Relaxed structures: I4/mmm In(101) on P63/mmc Ti(0001)

3 cells of In(101) on 4 of Ti(0001), with [13-1] along [11-20]; the film is strained by +2.3% and +1.7% in the plane and −3.3% along its normal. The learned potential PET-MAD placed the film on the substrate, for up to three pairs of terminations. DFT then relaxed up to 6 Å on each side of the interface, with the rest of the substrate held and the rest of the film rigid, and the same atoms of each slab alone.

The interface (In15Ti20), relaxed in r2SCAN+rVV10:
35
Lattice="5.86 0 0 -2.93 5.0749 0 0 0 35.84" pbc="T T F"
Ti 1.456 0.847 7.053
Ti 4.386 0.847 7.053
Ti -0.009 3.385 7.053
Ti 2.921 3.385 7.053
Ti 0 1.69 9.224
Ti 2.93 1.69 9.224
Ti -1.465 4.228 9.224
Ti 1.465 4.228 9.224
Ti 1.465 0.846 11.583
Ti 4.395 0.846 11.583
Ti 0 3.383 11.583
Ti 2.93 3.383 11.583
Ti 0.007 1.695 13.885
Ti 2.878 1.702 13.929
Ti -1.441 4.173 13.91
Ti 1.511 4.28 13.92
Ti 1.391 0.75 16.108
Ti 4.363 0.962 16.122
Ti 0.117 3.378 16.101
Ti 2.939 3.403 16.194
In 2.022 1.855 18.595
In -1.134 3.36 18.593
In 2.059 4.943 18.606
In 1.035 0.076 21.029
In 3.951 1.616 21.035
In 0.889 3.389 21.034
In -0.006 1.672 23.493
In 2.924 3.364 23.493
In -0.006 5.055 23.493
In 1.959 1.649 26.038
In -0.971 3.341 26.038
In 1.959 5.032 26.038
In 3.923 1.647 28.683
In 0.993 3.338 28.683
In -1.937 5.03 28.683

The strained slab of I4/mmm In(101) alone (In15), relaxed in r2SCAN+rVV10:
15
Lattice="5.86 0 0 -2.93 5.0749 0 0 0 24" pbc="T T F"
In 4.864 0.049 6.816
In 1.934 1.741 6.816
In -0.996 3.432 6.816
In 0.962 0.035 9.48
In 3.892 1.726 9.48
In 0.962 3.418 9.48
In 2.922 0.024 11.994
In -0.008 1.715 11.994
In 2.922 3.407 11.994
In 4.887 0.001 14.539
In 1.957 1.692 14.539
In -0.973 3.384 14.539
In 3.921 1.69 17.184
In 0.991 3.382 17.184
In -1.939 5.073 17.184
